Relaxed structures: I41/amd Sn(110) on P4/nmm BaZrN2(001)

5 cells of Sn(110) on 4 of BaZrN2(001), with [1-10] along [100]; the film is strained by +4.5% and +0.9% in the plane and −1.6% along its normal. The learned potential PET-MAD placed the film on the substrate, for up to three pairs of terminations. DFT then relaxed up to 6 Å on each side of the interface, with the rest of the substrate held and the rest of the film rigid, and the same atoms of each slab alone.

The interface (Ba24N48Sn30Zr24), relaxed in r2SCAN+rVV10:
126
Lattice="-8.3253 0 0 -4.1627 -8.3253 0 0 0 48" pbc="T T F"
Ba -8.318 -6.247 6.53
Ba -4.155 -6.247 6.53
Ba -8.318 -2.084 6.53
Ba -4.155 -2.084 6.53
N -6.248 -4.168 6.878
N -2.086 -4.168 6.878
N -6.248 -0.005 6.878
N -2.086 -0.005 6.878
Zr -10.406 -4.165 8.854
Zr -6.243 -4.165 8.854
Zr -6.243 -0.002 8.854
Zr -2.081 -0.002 8.854
N -10.407 -6.246 9.591
N -6.244 -6.246 9.591
N -8.323 -4.166 9.588
N -4.16 -4.166 9.588
N -6.244 -2.084 9.591
N -2.082 -2.084 9.591
N -8.323 -0.003 9.588
N -4.16 -0.003 9.588
Zr -8.325 -6.245 10.311
Zr -4.163 -6.245 10.311
Zr -8.325 -2.082 10.311
Zr -4.163 -2.082 10.311
N -8.325 -6.244 12.301
N -4.163 -6.244 12.301
N -8.325 -2.081 12.301
N -4.163 -2.081 12.301
Ba -6.244 -4.163 12.484
Ba -2.081 -4.163 12.484
Ba -6.244 0 12.484
Ba -2.081 0 12.484
Ba -8.325 -6.244 15.028
Ba -4.163 -6.244 15.028
Ba -8.325 -2.081 15.028
Ba -4.163 -2.081 15.028
N -6.244 -4.163 15.211
N -2.081 -4.163 15.211
N -6.244 0 15.211
N -2.081 0 15.211
Zr -6.244 -4.163 17.203
Zr -2.081 -4.163 17.203
Zr -6.244 0 17.203
Zr -2.081 0 17.203
N -10.407 -6.244 17.937
N -6.244 -6.244 17.937
N -8.325 -4.163 17.937
N -4.163 -4.163 17.937
N -6.244 -2.081 17.937
N -2.081 -2.081 17.937
N -4.163 0 17.937
N 0 0 17.937
Zr -8.325 -6.244 18.671
Zr -4.163 -6.244 18.671
Zr -8.325 -2.081 18.671
Zr -4.163 -2.081 18.671
N -8.325 -6.244 20.662
N -4.163 -6.244 20.662
N -8.325 -2.081 20.662
N -4.163 -2.081 20.662
Ba -6.244 -4.163 20.845
Ba -2.081 -4.163 20.845
Ba -6.244 0 20.845
Ba -2.081 0 20.845
Ba -8.325 -6.244 23.39
Ba -4.163 -6.244 23.39
Ba -8.325 -2.081 23.39
Ba -4.163 -2.081 23.39
N -6.244 -4.163 23.573
N -2.081 -4.163 23.573
N -6.244 0 23.573
N -2.081 0 23.573
Zr -6.249 -4.163 25.547
Zr -6.249 -8.321 25.559
Zr -10.408 -4.171 25.569
Zr -6.246 -0.01 25.559
N -10.41 -6.256 26.303
N -6.25 -6.238 26.29
N -8.328 -4.168 26.333
N -4.168 -4.17 26.314
N -6.249 -2.088 26.31
N -2.085 -2.084 26.276
N -4.167 -0.005 26.262
N -0.004 -0.002 26.253
Zr -8.335 -6.282 27.042
Zr -4.165 -6.28 27.033
Zr -8.348 -2.05 27.035
Zr -4.148 -2.06 27.031
Ba -6.267 -4.182 28.86
N -8.348 -6.281 29.04
N -4.167 -6.272 29.027
N -4.121 -2.077 29.024
N -8.365 -2.041 29.027
Ba -2.09 -4.143 29.321
Ba -10.4 -8.245 29.472
Ba -2.098 -0.165 29.709
Sn -7.998 -5.768 31.221
Sn -4.506 -5.82 31.194
Sn -7.947 -2.523 31.23
Sn -4.612 -2.545 31.213
Sn -11.795 -8.252 32.799
Sn -2.131 -2.434 32.941
Sn -4.48 -0.07 32.928
Sn -10.437 -5.414 33.228
Sn -6.182 -6.767 33.805
Sn -6.257 -3.656 33.766
Sn -8.606 -3.378 35.523
Sn -4.392 -1.828 35.53
Sn -8.698 -6.612 35.567
Sn -4.238 -5.106 35.593
Sn -0.188 -0.182 35.615
Sn -10.85 -6.975 37.537
Sn -6.687 -5.309 37.537
Sn -2.525 -3.644 37.537
Sn -6.687 -1.979 37.537
Sn -2.525 -0.314 37.537
Sn -4.66 -6.671 39.652
Sn -8.823 -5.006 39.652
Sn -4.66 -3.341 39.652
Sn -8.823 -1.676 39.652
Sn -4.66 -0.011 39.652
Sn -6.958 -6.791 41.51
Sn -2.796 -5.126 41.51
Sn -6.958 -3.461 41.51
Sn -2.796 -1.796 41.51
Sn -6.958 -0.131 41.51

The strained slab of I41/amd Sn(110) alone (Sn30), relaxed in r2SCAN+rVV10:
30
Lattice="-8.3253 0 0 -4.1627 -8.3253 0 0 0 24" pbc="T T F"
Sn -7.885 -2.499 6.665
Sn -4.236 -6.731 6.973
Sn -4.128 -3.674 7.215
Sn -8.225 -5.375 7.355
Sn -4.007 -0.725 8.747
Sn -6.993 -0.486 8.743
Sn -1.644 -2.686 8.751
Sn -10.728 -5.566 9.095
Sn -6.213 -6.808 9.194
Sn -6.403 -3.624 9.164
Sn -8.516 -6.833 11.333
Sn -4.29 -5.224 11.404
Sn -8.529 -3.424 11.367
Sn -0.14 -0.185 11.368
Sn -4.335 -1.805 11.47
Sn -10.838 -6.958 13.307
Sn -6.675 -5.293 13.307
Sn -2.512 -3.628 13.307
Sn -6.675 -1.963 13.307
Sn -2.512 -0.298 13.307
Sn -8.81 -8.32 15.421
Sn -4.648 -6.655 15.421
Sn -8.81 -4.99 15.421
Sn -4.648 -3.325 15.421
Sn -8.81 -1.66 15.421
Sn -6.946 -6.775 17.28
Sn -2.783 -5.109 17.28
Sn -6.946 -3.445 17.28
Sn -2.783 -1.779 17.28
Sn -6.946 -0.114 17.28
